Relaxed surfaces of Sr5Ti5O13 (P4/m)

Miller indices refer to the conventional cell with roughly a = 8.8 Å, c = 3.9 Å. A slab's termination, or an adsorbate's site, needn't be the most stable one. Unless it was free, the lattice is the bulk crystal's, which may come from another functional.

A (110) slab (26 O, 10 Sr and 10 Ti atoms, net moment 3.7 μB), relaxed in r2SCAN:
46
Lattice="3.9156 0 0 0 12.3304 0 0 0 26.5623" pbc="T T F"
O 1.958 1.555 7.6
Ti 0 1.175 7.838
Sr 1.958 7.326 7.929
O 0 5.37 8.41
O 0 11.783 8.449
O 1.958 9.765 8.793
Ti 0 9.925 8.957
Sr 1.958 3.718 9.11
O 0 7.942 9.393
O 0 2.048 9.523
Ti 0 6.13 10.115
O 1.958 6.169 10.22
Sr 1.958 12.303 10.232
O 0 10.322 10.828
O 0 4.381 11.046
Sr 1.958 8.596 11.329
Ti 0 2.513 11.49
O 1.958 2.499 11.591
O 0 0.569 12.014
O 0 7.012 12.056
Sr 1.958 4.993 12.647
O 1.958 10.906 12.664
Ti 0 11.109 12.681
Sr 1.958 1.172 13.915
Ti 0 7.387 13.881
O 1.958 7.589 13.898
O 0 5.596 14.548
O 0 11.484 14.506
O 1.958 3.666 14.971
Ti 0 3.653 15.073
Sr 1.958 9.9 15.233
O 0 1.784 15.517
O 0 8.174 15.734
Sr 1.958 6.192 16.33
O 1.958 12.327 16.342
Ti 0 0.035 16.447
O 0 4.117 17.039
O 0 10.554 17.17
Sr 1.958 2.447 17.452
Ti 0 8.57 17.605
O 1.958 8.73 17.769
O 0 6.713 18.113
O 0 0.795 18.152
Sr 1.958 11.17 18.633
Ti 0 4.99 18.724
O 1.958 4.611 18.963

A (101) slab (39 O, 15 Sr and 15 Ti atoms, net moment 6 μB), relaxed in r2SCAN with the first 28 atoms held:
69
Lattice="8.7189 0 0 0 9.5578 0 0 0 26.5997" pbc="T T F"
Sr 7.794 0.116 11.272
Ti 3.497 4.792 11.318
O 8.051 4.912 11.264
O 1.563 8.66 11.727
O 1.868 3.817 11.756
Ti 0 3.208 12.029
Sr 4.359 7.987 12.029
O 6.851 2.599 12.303
O 7.156 7.314 12.331
Ti 5.222 1.625 12.74
O 0.668 1.505 12.794
Sr 0.925 6.301 12.787
O 3.417 0.847 13.09
O 3.622 5.437 13.175
O 6.13 0.091 13.429
Sr 6.208 4.854 13.436
Ti 1.736 0.018 13.462
O 0 4.01 13.815
Sr 2.511 3.166 14.194
O 2.589 7.93 14.201
Ti 6.983 8.002 14.169
O 5.097 2.584 14.456
O 5.301 7.174 14.541
Sr 7.794 1.72 14.844
O 8.051 6.516 14.836
Ti 3.497 6.396 14.89
O 1.563 0.706 15.299
O 1.868 5.421 15.328
Sr 8.043 7.572 7.747
O 1.595 6.857 8.327
O 6.536 1.305 8.373
Ti 8.384 1.376 8.582
Sr 4.246 6.386 8.664
O 7.2 5.607 8.831
O 0.581 9.4 9.028
Ti 5.299 0.026 9.179
Sr 0.95 4.689 9.276
O 3.526 8.808 9.537
O 3.628 3.956 9.623
O 6.273 8.06 9.694
Ti 1.788 7.952 9.826
Sr 6.089 3.356 9.906
O 8.716 2.424 10.087
Ti 7.015 6.373 10.562
Sr 2.578 1.569 10.655
O 2.631 6.399 10.718
O 5.132 1.04 10.832
O 5.285 5.691 10.969
Sr 4.278 0.091 15.514
Ti 8.708 4.788 15.774
O 6.899 4.118 15.906
O 7.087 8.821 15.981
Ti 5.122 3.217 16.194
O 4.417 4.964 16.181
Sr 0.921 7.96 16.362
O 0.784 3.133 16.488
O 3.393 2.47 16.662
O 3.569 7.426 16.658
O 6.04 1.629 16.911
Sr 6.273 6.439 16.888
Ti 1.666 1.505 17.011
O 0.054 5.805 17.305
Ti 6.923 0.204 17.579
O 8.708 0.584 17.696
Sr 2.445 4.996 17.731
O 2.685 0.079 17.882
Ti 3.751 8.176 18.334
O 5.645 8.534 18.341
O 3.142 6.836 19.238

A (100) slab (52 O, 20 Sr and 20 Ti atoms, net moment 15.7 μB), relaxed in r2SCAN:
92
Lattice="7.8312 0 0 0 8.7189 0 0 0 32.8378" pbc="T T F"
Sr 1.958 4.451 8.071
O 5.873 1.505 8.447
O 1.958 1.823 8.396
Ti 3.958 1.802 8.693
Ti 7.788 1.802 8.693
O 0.19 6.202 8.712
O 3.726 6.202 8.712
O 0.013 3.471 9.503
O 3.902 3.471 9.503
Sr 5.873 7.777 9.498
Sr 1.958 7.774 9.631
O 0.036 0.541 10.08
O 3.879 0.541 10.08
Ti 3.956 5.316 10.264
Ti 7.791 5.316 10.264
O 1.958 5.082 10.552
O 5.873 5.192 10.581
Sr 1.958 2.588 11.209
Sr 5.873 2.638 11.168
O 0.02 6.841 11.425
O 3.895 6.841 11.425
O 5.873 0.017 11.973
O 1.958 0.036 12.051
Ti 3.922 0.02 12.062
Ti 7.825 0.02 12.062
O 3.937 1.885 12.68
O 7.81 1.885 12.68
Sr 1.958 6.196 12.986
Sr 5.873 6.233 13.001
O 1.958 3.606 13.639
O 5.873 3.639 13.633
Ti 3.92 3.511 13.808
Ti 7.827 3.511 13.808
O 3.938 8.07 13.906
O 7.809 8.07 13.906
Sr 1.958 0.925 14.577
Sr 5.873 0.939 14.576
O 0.01 5.301 14.656
O 3.906 5.301 14.656
O 3.928 2.561 15.474
O 7.818 2.561 15.474
Ti 0.001 7.001 15.556
Ti 3.914 7.001 15.556
O 1.958 7.181 15.659
O 5.873 7.152 15.679
Sr 1.958 4.352 16.418
Sr 5.873 4.367 16.42
O 5.873 1.538 17.178
O 1.958 1.567 17.159
Ti 3.917 1.718 17.282
Ti 7.83 1.718 17.282
O 0.013 6.158 17.364
O 3.903 6.158 17.364
O 3.925 3.418 18.182
O 7.821 3.418 18.182
Sr 1.958 7.78 18.261
Sr 5.873 7.794 18.261
O 0.022 0.649 18.931
O 3.893 0.649 18.931
Ti 0.005 5.208 19.03
Ti 3.911 5.208 19.03
O 1.958 5.08 19.204
O 5.873 5.113 19.199
Sr 1.958 2.486 19.837
Sr 5.873 2.523 19.852
O 0.021 6.834 20.158
O 3.894 6.834 20.158
Ti 0.006 8.699 20.776
Ti 3.91 8.699 20.776
O 5.873 8.683 20.787
O 1.958 8.702 20.864
O 3.936 1.878 21.413
O 7.811 1.878 21.413
Sr 5.873 6.131 21.629
Sr 1.958 6.081 21.67
O 1.958 3.527 22.257
O 5.873 3.637 22.285
Ti 0.04 3.403 22.573
Ti 3.875 3.403 22.573
O 3.952 8.178 22.757
O 7.795 8.178 22.757
Sr 5.873 0.945 23.207
Sr 1.958 0.941 23.34
O 3.929 5.248 23.335
O 7.818 5.248 23.335
O 4.105 2.517 24.126
O 7.642 2.517 24.126
Ti 0.043 6.917 24.145
Ti 3.873 6.917 24.145
O 5.873 6.896 24.442
O 1.958 7.214 24.39
Sr 5.873 4.268 24.767

A (111) slab (52 O, 20 Sr and 20 Ti atoms, net moment 16 μB), relaxed in r2SCAN with the first 44 atoms held:
92
Lattice="9.5578 0 0 1.6041 9.4222 0 0 0 30.0044" pbc="T T F"
Ti 3.19 9.131 12.028
O 0.758 1.406 12.321
Sr 1.488 6.145 12.298
O 6.25 6.386 12.388
O 5.725 1.563 12.477
Ti 9.537 3.209 12.682
O 8.563 4.882 12.895
Sr 7.996 0.148 12.999
O 3.232 0.218 13.035
O 3.847 5.153 13.036
Ti 7.954 6.714 13.35
O 1.513 3.788 13.664
Sr 6.307 3.857 13.7
O 2.502 8.275 13.663
O 7.345 8.546 13.804
Ti 4.766 0.797 14.017
O 8.578 2.442 14.222
O 9.657 7.042 14.311
O 3.988 2.6 14.378
Sr 4.861 7.283 14.401
Ti 3.16 4.297 14.671
Sr 1.571 1.326 15.002
O 7.152 6.037 15.002
Ti 1.586 7.777 15.333
O 8.711 0.052 15.627
Sr 9.442 4.791 15.603
O 4.646 5.032 15.694
O 4.121 0.209 15.783
Ti 7.933 1.855 15.987
O 6.959 3.528 16.2
O 2.243 3.799 16.342
Sr 7.996 8.216 16.305
O 3.232 8.286 16.341
Ti 6.35 5.36 16.655
O 9.467 2.433 16.969
Sr 4.703 2.503 17.005
O 10.456 6.921 16.968
O 5.74 7.192 17.11
Ti 4.766 8.865 17.322
O 6.974 1.088 17.527
O 8.053 5.688 17.616
O 2.384 1.245 17.683
Sr 3.257 5.929 17.706
Ti 1.556 2.943 17.977
O 3.01 0.044 7.65
O 10.748 8.855 8.559
Sr 5.041 4.096 8.703
O 2.147 2.876 8.767
Sr 3.39 7.719 8.802
Ti 3.116 1.251 8.87
O 7.324 3.106 9.319
Ti 1.59 4.659 9.448
O 10.055 6.205 9.406
Sr 9.387 1.691 9.5
O 4.74 1.738 9.645
O 5.55 6.422 9.748
Ti 9.879 8.143 9.923
O 3.133 5.23 10.217
O 2.397 0.331 10.297
O 7.324 0.361 10.41
Sr 7.929 5.232 10.477
Ti 6.445 2.145 10.671
O 10.156 3.827 10.869
O 1.783 8.23 11.044
O 5.501 3.956 11.147
Sr 6.542 8.66 11.105
Ti 4.822 5.706 11.352
O 8.709 7.368 11.59
Sr 3.232 2.701 11.845
Sr 10.979 9.363 18.177
O 5.599 4.707 18.44
Ti 9.439 6.414 18.728
Sr 7.812 3.368 18.847
O 8.669 8.122 18.847
O 4.141 8.203 19.086
O 2.91 3.72 19.22
Ti 6.258 0.526 19.456
O 5.333 2.252 19.548
Sr 6.46 6.89 19.645
O 0.703 2.273 19.705
O 1.612 6.705 19.721
Ti 4.552 4.095 19.926
O 8.724 5.397 20.098
Sr 3.135 1.041 20.23
O 7.883 1.106 20.257
Ti 3.111 7.464 20.51
O 6.697 9.114 20.506
O 4.221 5.849 20.638
Ti 9.51 1.356 21.142
Sr 1.12 4.434 21.092
O 2.643 9.228 21.159
O 9.72 2.589 22.325

A (310) slab (52 O, 20 Sr and 20 Ti atoms, net moment 7.7 μB), relaxed in r2SCAN:
92
Lattice="3.9156 0 0 0 27.5716 0 0 0 26.0183" pbc="T T F"
O 1.958 22.345 7.613
Ti 0 22.761 7.785
Sr 1.958 9.035 8.098
O 0 11.042 8.172
O 0 24.549 8.177
Ti 0 26.526 8.447
Sr 1.958 12.746 8.465
O 0 14.559 8.696
O 1.958 26.45 8.655
O 0 0.833 8.83
O 1.958 2.792 8.916
Ti 0 2.749 9.007
O 0 4.744 9.087
O 0 18.297 9.15
Sr 1.958 16.415 9.17
O 1.958 6.83 9.266
Ti 0 6.545 9.398
Sr 1.958 20.402 9.467
O 0 21.963 9.511
O 0 8.703 9.735
Sr 1.958 24.276 9.883
Ti 0 10.606 10.007
O 1.958 10.753 10.097
Sr 1.958 0.63 10.464
O 1.958 14.156 10.591
Ti 0 14.279 10.581
O 0 2.691 10.867
Sr 1.958 4.457 10.915
O 0 16.207 11.026
Ti 0 18.191 10.986
O 1.958 18.111 11.247
O 0 6.377 11.311
O 0 20.035 11.462
O 1.958 22.026 11.494
Ti 0 22.068 11.537
Sr 1.958 8.287 11.641
O 0 24.026 11.563
O 0 10.344 12.038
O 1.958 25.963 11.959
Ti 0 25.901 12.128
O 0 0.301 12.39
Sr 1.958 12.138 12.355
O 0 13.86 12.541
Ti 0 2.167 12.76
O 1.958 2.401 12.814
Sr 1.958 15.887 12.805
O 1.958 5.87 13.205
Sr 1.958 19.956 13.214
Ti 0 6.105 13.258
O 0 21.983 13.477
O 0 7.97 13.628
Sr 1.958 23.705 13.663
Ti 0 9.942 13.89
O 0 25.5 13.98
O 1.958 9.88 14.059
Sr 1.958 27.557 14.377
O 0 11.818 14.456
Ti 0 13.775 14.481
O 1.958 13.818 14.524
O 0 15.808 14.556
O 0 1.895 14.707
O 1.958 17.733 14.772
Ti 0 17.652 15.032
O 0 19.636 14.992
Sr 1.958 3.814 15.103
O 0 5.58 15.151
Ti 0 21.564 15.437
O 1.958 21.687 15.427
Sr 1.958 7.641 15.554
O 1.958 25.09 15.922
Ti 0 25.237 16.011
Sr 1.958 11.567 16.135
O 0 27.14 16.284
O 0 13.88 16.507
Ti 0 1.727 16.62
Sr 1.958 15.441 16.552
O 1.958 1.442 16.752
Sr 1.958 19.428 16.848
O 0 3.528 16.931
O 0 17.546 16.868
Ti 0 5.522 17.011
O 1.958 5.479 17.103
O 0 7.439 17.188
O 0 21.284 17.322
O 1.958 9.393 17.364
Ti 0 9.317 17.571
Sr 1.958 23.097 17.553
O 0 11.294 17.842
O 0 24.801 17.846
Sr 1.958 26.809 17.921
Ti 0 13.082 18.234
O 1.958 13.498 18.405

A (121) slab (52 O, 20 Sr and 20 Ti atoms, net moment 14 μB), relaxed in r2SCAN with the first 37 atoms held:
92
Lattice="9.5578 0 0 3.2083 11.2718 0 0 0 27.1848" pbc="T T F"
O 5.71 3.665 11.454
Sr 3.25 5.098 11.708
O 8.044 5.154 11.653
Ti 9.576 10.837 11.656
O 10.538 6.603 11.792
O 5.57 6.499 11.988
Ti 1.604 2.264 12.211
Sr 7.987 7.9 12.211
O 10.404 9.301 12.434
O 5.437 9.196 12.63
Sr 3.166 10.702 12.714
Ti 6.398 4.962 12.766
O 7.93 10.646 12.769
O 7.056 0.863 12.968
O 2.213 0.646 13.183
O 9.458 2.232 13.226
Ti 11.183 7.683 13.308
Sr 4.697 2.028 13.383
O 2.406 3.396 13.592
Sr 9.674 4.763 13.802
Ti 6.396 10.38 13.877
O 4.912 4.559 13.959
O 2.599 6.146 14.002
O 7.314 5.928 14.217
Ti 7.972 1.829 14.419
O 9.649 7.418 14.416
Sr 4.854 7.361 14.471
O 2.584 8.867 14.555
O 7.174 8.763 14.75
Ti 3.208 4.528 14.974
Sr 9.591 10.164 14.974
O 8.8 0.293 15.197
O 3.832 0.188 15.393
O 6.326 1.638 15.532
Sr 1.562 1.694 15.477
Ti 8.002 7.226 15.529
O 8.66 3.127 15.731
O 8.12 9.252 7.526
O 9.318 1.508 8.142
Ti 8.152 2.907 8.106
Sr 9.289 11.266 8.151
O 11.536 10.137 8.27
O 4.027 1.21 8.942
O 6.536 2.59 8.886
Sr 1.795 2.777 9.023
O 8.978 4.214 9.022
Ti 8 8.478 9.054
O 3.981 4.07 9.285
Ti 12.462 11.165 9.361
O 9.049 6.981 9.495
Sr 5.863 5.599 9.579
Ti 4.73 2.572 9.946
O 6.388 8.207 9.945
Sr 11.258 8.289 9.888
O 3.72 6.943 10.08
O 8.745 9.767 10.171
O 3.856 9.798 10.311
O 7.806 0.154 10.483
Ti 9.521 5.416 10.57
O 0.87 1.198 10.7
Sr 6.233 11.007 10.691
O 10.638 3.951 11.137
Ti 4.709 8.125 11.064
Sr 7.997 2.523 11.205
O 3.366 2.265 11.263
O 1.453 4.535 15.913
Sr 6.42 4.255 15.984
O 3.719 2.855 16.078
Ti 3.31 9.946 16.116
O 3.939 5.6 16.532
Sr 11.303 7.079 16.472
Ti 4.845 1.395 16.642
O 6.636 6.814 16.933
O 4.181 8.272 16.893
O 8.911 8.314 16.992
Sr 6.345 9.749 17.139
O 4.334 11.111 17.097
Ti 9.664 4.196 17.219
O 11.199 9.901 17.287
Sr 8.515 1.177 17.607
Ti 4.968 6.746 17.692
O 8.49 11.076 17.712
O 0.856 2.704 17.889
Ti 9.571 9.605 18.149
O 5.431 2.615 18.16
Sr 3.02 3.97 18.21
O 7.881 4.21 18.296
O 10.413 5.552 18.252
Sr 8.44 6.71 18.971
Ti 6.263 3.904 19.1
O 5.106 5.327 19.089
O 9.399 8.789 19.664

A (100) slab (26 O, 10 Sr and 10 Ti atoms, net moment 5.8 μB), relaxed in r2SCAN with the first 23 atoms held:
46
Lattice="3.9156 0 0 0 8.7189 0 0 0 32.1004" pbc="T T F"
Ti 0 0 12.059
O 1.958 0 12.059
O 0 1.868 12.727
Sr 1.958 6.208 12.985
O 1.958 3.622 13.623
Ti 0 3.497 13.795
O 0 8.051 13.927
Sr 1.958 0.925 14.57
O 0 5.301 14.648
O 0 2.589 15.477
Ti 0 6.983 15.556
O 1.958 7.156 15.681
Sr 1.958 4.359 16.419
O 1.958 1.563 17.156
Ti 0 1.736 17.282
O 0 6.13 17.361
O 0 3.417 18.189
Sr 1.958 7.794 18.268
O 0 0.668 18.911
Ti 0 5.222 19.043
O 1.958 5.097 19.215
Sr 1.958 2.511 19.853
O 0 6.851 20.111
Sr 1.958 4.409 7.976
O 1.958 1.695 8.439
O 0 6.082 8.621
Ti 0 1.761 8.666
O 0 3.466 9.435
Sr 1.958 7.75 9.571
O 0 0.484 10.075
Ti 0 5.274 10.334
O 1.958 5.12 10.487
Sr 1.958 2.598 11.223
O 0 6.827 11.409
Ti 0 0.018 20.798
O 1.958 8.716 20.812
O 0 1.906 21.37
Sr 1.958 6.118 21.68
O 1.958 3.567 22.232
Ti 0 3.407 22.66
O 0 8.109 22.699
O 0 5.324 23.139
Sr 1.958 0.947 23.344
O 0 2.356 24.036
Ti 0 6.883 24.126
O 1.958 7.173 24.433

A (320) slab (65 O, 25 Sr and 25 Ti atoms, net moment 11.6 μB), relaxed in r2SCAN with the first 43 atoms held:
115
Lattice="3.9156 0 0 0 31.4364 0 0 0 27.2926" pbc="T T F"
Sr 1.958 30.594 11.583
Ti 0 13.055 11.823
O 0 15.003 11.808
O 0 28.538 11.821
O 1.958 13.046 12.036
O 0 11.08 12.114
Sr 1.958 26.856 12.17
O 1.958 8.964 12.283
Ti 0 9.177 12.291
O 0 24.968 12.338
Sr 1.958 22.973 12.536
O 0 20.977 12.735
Ti 0 5.332 12.781
O 1.958 5.545 12.79
Sr 1.958 19.09 12.903
O 1.958 1.463 13.037
O 0 3.429 12.959
Ti 0 1.454 13.25
O 0 17.408 13.252
O 0 30.943 13.265
Sr 1.958 15.352 13.49
Ti 0 29.018 13.745
O 1.958 29.018 13.745
Sr 1.958 11.248 14.001
O 0 9.192 14.239
Ti 0 25.146 14.241
O 0 27.094 14.226
O 0 23.171 14.532
O 1.958 25.137 14.454
Sr 1.958 7.51 14.588
O 1.958 21.055 14.701
Ti 0 21.268 14.71
O 0 5.623 14.756
Sr 1.958 3.627 14.955
O 0 1.632 15.153
Ti 0 17.423 15.199
O 1.958 17.636 15.208
Sr 1.958 31.181 15.321
O 0 15.52 15.377
O 1.958 13.554 15.455
O 0 11.597 15.683
Ti 0 13.545 15.668
O 0 29.499 15.67
O 1.958 12.935 7.878
Ti 0 12.47 8.05
O 0 28.176 7.969
Sr 1.958 30.033 8.07
Sr 1.958 26.367 8.242
O 0 10.698 8.287
O 1.958 8.762 8.417
O 0 24.605 8.418
Ti 0 8.65 8.486
O 0 6.771 8.559
Sr 1.958 22.729 8.819
O 1.958 4.82 8.906
Ti 0 4.88 8.999
Sr 1.958 18.46 9.262
O 0 2.905 9.395
O 0 16.496 9.41
Ti 0 1.036 9.471
O 0 30.469 9.586
O 1.958 0.893 9.673
Sr 1.958 14.75 9.784
O 0 12.973 9.887
O 1.958 28.317 9.918
Ti 0 28.363 9.888
Sr 1.958 10.754 10.082
Ti 0 24.773 10.308
Sr 1.958 6.992 10.388
O 0 8.859 10.359
O 1.958 24.852 10.366
O 0 22.751 10.522
O 1.958 20.8 10.599
O 0 5.267 10.811
O 0 18.86 10.827
Ti 0 20.819 10.849
Sr 1.958 3.227 10.986
Ti 0 16.901 11.263
O 1.958 16.934 11.322
Sr 1.958 27.457 15.969
Ti 0 9.709 16.228
O 1.958 9.672 16.17
Sr 1.958 23.4 16.482
Ti 0 5.806 16.651
O 0 7.748 16.664
O 0 21.326 16.678
O 0 3.842 16.921
O 1.958 5.802 16.908
O 1.958 1.709 17.125
O 0 17.745 17.132
Sr 1.958 19.623 17.105
Ti 0 1.949 17.189
Sr 1.958 15.856 17.412
O 1.958 29.797 17.473
O 0 13.623 17.607
Sr 1.958 11.858 17.711
O 1.958 25.601 17.693
O 0 27.557 17.717
Ti 0 29.391 17.715
Ti 0 25.572 17.958
O 0 10.105 18.083
O 0 23.674 18.115
Sr 1.958 8.154 18.238
Ti 0 21.756 18.48
O 1.958 21.764 18.583
Sr 1.958 3.897 18.728
O 0 19.822 18.933
Ti 0 17.971 19.002
O 0 2.073 19.051
O 1.958 17.831 19.072
O 0 15.9 19.199
Sr 1.958 0.133 19.284
O 0 30.245 19.298
Ti 0 14.133 19.44
O 1.958 13.666 19.613

A (130) slab (52 O, 20 Sr and 20 Ti atoms, net moment 7.8 μB), relaxed in r2SCAN:
92
Lattice="3.9156 0 0 0 27.5716 0 0 0 26.4223" pbc="T T F"
O 0 23.486 7.886
O 0 14.949 8.048
O 0 20.439 8.009
O 0 7.126 8.183
Sr 1.958 19.33 8.809
O 1.958 0.077 8.901
O 1.958 11.067 8.924
Ti 0 22.016 8.852
Sr 1.958 24.538 8.942
Sr 1.958 8.231 8.981
Sr 1.958 13.82 8.983
Ti 0 16.344 9.126
O 1.958 16.664 9.052
Ti 0 0.001 9.166
Ti 0 5.69 9.226
Ti 0 11.039 9.255
Sr 1.958 2.854 9.415
O 1.958 21.879 9.35
O 1.958 5.586 9.474
O 0 25.91 10.043
O 0 12.633 10.227
O 0 18.239 10.156
O 0 9.508 10.311
O 0 1.372 10.411
O 0 4.042 10.524
O 0 15.423 10.707
O 0 23.176 10.659
O 1.958 8.107 11.67
Ti 0 19.223 11.705
O 1.958 19.456 11.735
Ti 0 24.717 11.666
O 1.958 24.844 11.737
Sr 1.958 27.523 11.742
Sr 1.958 16.564 11.816
Sr 1.958 22.076 11.838
Ti 0 8.218 11.861
Ti 0 13.786 11.882
O 1.958 13.863 11.936
O 1.958 2.592 12.021
Ti 0 2.787 11.997
Sr 1.958 5.474 12.012
Sr 1.958 10.959 12
O 0 26.413 12.959
O 0 6.721 13.066
O 0 9.566 13.149
O 0 12.37 13.192
O 0 17.959 13.23
O 0 20.763 13.274
O 0 23.608 13.356
O 0 3.916 13.463
O 1.958 0.165 14.401
Sr 1.958 19.37 14.422
Sr 1.958 24.855 14.41
Ti 0 27.542 14.425
Ti 0 16.543 14.541
O 1.958 16.465 14.486
Sr 1.958 8.252 14.584
Sr 1.958 13.764 14.606
Ti 0 22.11 14.561
Sr 1.958 2.806 14.68
O 1.958 5.485 14.685
O 1.958 10.873 14.687
Ti 0 11.106 14.718
Ti 0 5.612 14.756
O 1.958 22.222 14.752
O 0 14.905 15.716
O 0 7.153 15.763
O 0 26.287 15.898
O 0 1.385 16.012
O 0 20.82 16.112
O 0 17.696 16.195
O 0 12.09 16.266
O 0 4.419 16.379
O 1.958 24.742 16.948
Sr 1.958 27.474 17.007
O 1.958 8.45 17.072
Ti 0 19.29 17.167
Ti 0 24.639 17.196
Ti 0 2.756 17.256
Ti 0 13.985 17.296
O 1.958 13.665 17.371
Sr 1.958 16.509 17.439
Sr 1.958 22.098 17.441
O 1.958 2.68 17.521
Sr 1.958 5.791 17.481
O 1.958 19.261 17.498
Ti 0 8.313 17.57
Sr 1.958 10.999 17.613
O 0 23.203 18.239
O 0 9.89 18.413
O 0 15.38 18.375
O 0 6.843 18.536

A (001) slab (39 O, 15 Sr and 15 Ti atoms, net moment 11.9 μB), relaxed in r2SCAN with the first 23 atoms held:
69
Lattice="8.7189 0 0 0 8.7189 0 0 0 25.189" pbc="T T F"
Ti 0 0 11.616
O 1.868 0.668 11.616
Ti 3.497 1.736 11.616
O 8.051 1.868 11.616
O 5.301 2.589 11.616
O 2.589 3.417 11.616
Ti 6.983 3.497 11.616
Ti 1.736 5.222 11.616
O 6.13 5.301 11.616
O 3.417 6.13 11.616
O 0.668 6.851 11.616
Ti 5.222 6.983 11.616
O 6.851 8.051 11.616
O 0 0 13.573
Sr 6.208 0.925 13.573
O 3.622 1.563 13.573
Sr 0.925 2.511 13.573
O 7.156 3.622 13.573
Sr 4.359 4.359 13.573
O 1.563 5.097 13.573
Sr 7.794 6.208 13.573
O 5.097 7.156 13.573
Sr 2.511 7.794 13.573
O 1.883 0.688 7.65
O 8.031 1.883 7.65
O 0.688 6.836 7.65
O 6.836 8.031 7.65
Ti 0 0 7.729
O 5.151 2.415 7.67
O 2.415 3.568 7.67
O 6.304 5.151 7.67
O 3.568 6.304 7.67
Ti 3.265 1.941 7.752
Ti 6.778 3.265 7.752
Ti 1.941 5.454 7.752
Ti 5.454 6.778 7.752
O 0 0 9.618
Sr 6.177 0.855 9.647
O 3.557 1.596 9.641
Sr 0.855 2.542 9.647
O 7.123 3.557 9.641
O 1.596 5.162 9.641
Sr 7.864 6.177 9.647
O 5.162 7.123 9.641
Sr 2.542 7.864 9.647
Sr 4.359 4.359 9.758
O 1.872 0.671 15.544
O 8.048 1.872 15.544
O 5.301 2.595 15.527
O 2.595 3.418 15.527
O 6.124 5.301 15.527
O 3.418 6.124 15.527
O 0.671 6.847 15.544
O 6.847 8.048 15.544
Ti 0 0 15.599
Ti 3.483 1.722 15.57
Ti 6.997 3.483 15.57
Ti 1.722 5.236 15.57
Ti 5.236 6.997 15.57
Sr 4.359 4.359 17.248
Sr 6.137 0.868 17.403
O 3.645 1.547 17.442
Sr 0.868 2.582 17.403
O 7.172 3.645 17.442
O 1.547 5.074 17.442
Sr 7.851 6.137 17.403
O 5.074 7.172 17.442
Sr 2.582 7.851 17.403
O 0 0 17.525

A (210) slab (39 O, 15 Sr and 15 Ti atoms, net moment 6.5 μB), relaxed in r2SCAN with the first 23 atoms held:
69
Lattice="3.9156 0 0 0 19.4961 0 0 0 25.504" pbc="T T F"
Sr 1.958 5.85 11.599
Sr 1.958 2.067 11.718
O 0 4.137 11.736
O 0 7.743 11.666
Sr 1.958 9.748 11.717
O 0 15.359 11.698
Sr 1.958 17.429 11.716
O 0 11.753 11.768
Sr 1.958 13.646 11.835
O 1.958 0.04 13.445
O 0 17.566 13.429
O 0 2 13.611
O 1.958 7.577 13.627
Ti 0 0.005 13.655
Ti 0 3.911 13.671
O 1.958 4.121 13.706
Ti 0 7.787 13.662
O 0 9.697 13.722
Ti 0 11.693 13.678
Ti 0 15.597 13.667
O 1.958 15.597 13.667
O 1.958 11.658 13.888
O 0 13.628 13.905
O 0 3.678 7.801
O 0 11.909 7.829
O 0 15.594 7.832
O 0 19.48 7.843
Sr 1.958 5.704 7.903
Sr 1.958 13.691 7.89
Sr 1.958 1.953 8.036
Sr 1.958 9.983 7.991
Sr 1.958 17.412 8.096
O 0 5.876 9.505
O 1.958 7.839 9.52
Ti 0 3.898 9.699
O 1.958 3.898 9.747
O 0 9.789 9.688
Ti 0 11.82 9.724
Ti 0 19.473 9.67
Ti 0 7.831 9.769
O 1.958 11.898 9.791
O 1.958 15.414 9.761
Ti 0 15.479 9.761
O 0 17.542 9.912
O 1.958 19.473 9.922
O 0 1.913 9.955
Sr 1.958 17.558 15.525
O 0 4.008 15.628
O 0 7.584 15.616
Sr 1.958 13.642 15.631
O 0 19.366 15.611
Sr 1.958 2.059 15.697
Sr 1.958 9.662 15.684
O 0 15.918 15.687
Sr 1.958 5.847 15.828
O 1.958 11.69 17.191
O 0 9.732 17.331
Ti 0 11.611 17.417
O 0 13.632 17.366
Ti 0 0.163 17.484
O 0 1.955 17.481
Ti 0 3.983 17.511
Ti 0 7.776 17.463
Ti 0 15.429 17.477
O 1.958 3.864 17.557
O 1.958 7.796 17.556
O 1.958 15.802 17.617
O 1.958 19.267 17.566
O 0 5.842 17.687
